Relaxed point defects in TaW3Ni4O16 (P2)

Each is one defect in a periodic cell, named by the atoms that it adds and removes. Nearby atoms may have rearranged, and its site needn't be the most stable one. Unless it was free, the lattice is the bulk crystal's, which may come from another functional.

One O vacancy (Ni16O63Ta4W12, net moment 30.6 μB), relaxed in r2SCAN:
95
Lattice="-9.1176 -5.6191 -0.034 9.1176 -5.6191 0.034 -9.1143 22.4764 9.8217" pbc="T T T"
Ni -2.269 -7.573 0.003
Ni 2.291 -7.543 0.019
Ta -0.027 -4.588 0.012
O -7.835 -3.453 0.79
O -3.4 -3.496 0.758
O 5.755 -3.492 0.801
O 1.22 -3.424 0.811
O -3.569 -6.244 0.878
O 1.031 -6.245 0.898
O -3.507 -0.591 0.87
O 1.07 -0.632 0.944
O -5.542 0.639 1.55
O -5.579 -4.987 1.559
O -1.04 -5.043 1.617
O -1.234 -2.243 1.618
O -5.679 -2.059 1.644
O 3.378 -2.138 1.708
O -0.903 0.586 1.697
O -1.171 3.481 1.684
W -0.077 -1.115 2.327
W -9.096 -0.998 2.428
Ni -6.863 1.936 2.43
Ni 2.419 2.068 2.387
Ni -2.288 -3.739 2.475
W -4.501 -0.954 2.455
W 4.544 -1.015 2.485
Ni -2.232 1.942 2.469
O -3.339 -2.098 3.222
O 1.212 3.44 3.212
O -3.393 3.498 3.221
O -7.932 3.563 3.199
O -8.077 0.596 3.271
O -3.521 0.631 3.353
O -3.557 6.221 3.352
O -9.898 5.122 3.925
O -5.554 -0.615 4.011
O -5.626 5.026 3.994
O -0.997 4.969 4.029
O -5.749 2.126 4.123
O -10.331 2.201 4.079
O -1.22 2.156 4.119
O -5.727 7.746 4.086
W -4.578 1.015 4.915
Ni -6.883 3.684 4.906
Ni -2.265 3.683 4.907
W -4.557 6.633 4.91
Ta 0 6.639 4.926
Ni -6.862 9.279 4.893
Ni -2.256 9.281 4.937
Ta -9.301 6.639 5.134
O -7.881 7.741 5.632
O -3.38 7.749 5.682
O -12.524 7.763 5.656
O 1.235 7.79 5.735
O -8.151 5.025 5.816
O -3.57 5.007 5.783
O -8.101 10.585 5.801
O -3.543 10.616 5.8
O -5.582 6.248 6.468
O -10.147 11.836 6.524
O -5.567 11.85 6.475
O -10.31 9.094 6.58
O -5.739 9.103 6.593
O -1.174 9.141 6.611
O -5.761 14.748 6.603
O -1.172 11.879 6.656
Ni -6.879 7.551 7.342
W -13.708 10.26 7.328
Ni -6.844 13.157 7.349
W -9.124 10.248 7.356
W -4.559 10.214 7.368
Ni -11.362 13.175 7.36
Ni -2.348 13.233 7.432
W 0.036 10.203 7.471
O -7.943 9.095 8.134
O -12.495 14.724 8.106
O -3.413 14.76 8.139
O -8.059 11.827 8.212
O -12.671 11.868 8.224
O -7.922 14.669 8.167
O -8.113 17.44 8.188
O -3.566 11.851 8.267
O -14.69 16.22 8.91
O -10.132 16.2 8.949
O -5.574 16.26 8.947
O -10.112 10.611 8.957
O -10.335 13.417 9.035
O -5.732 13.365 9.05
O -10.379 19.027 9.019
O -5.739 18.99 9.048
Ta -9.071 12.286 9.799
W -13.68 17.86 9.795
W -4.55 17.888 9.83
Ni -11.416 20.537 9.766
Ni -6.841 20.51 9.818
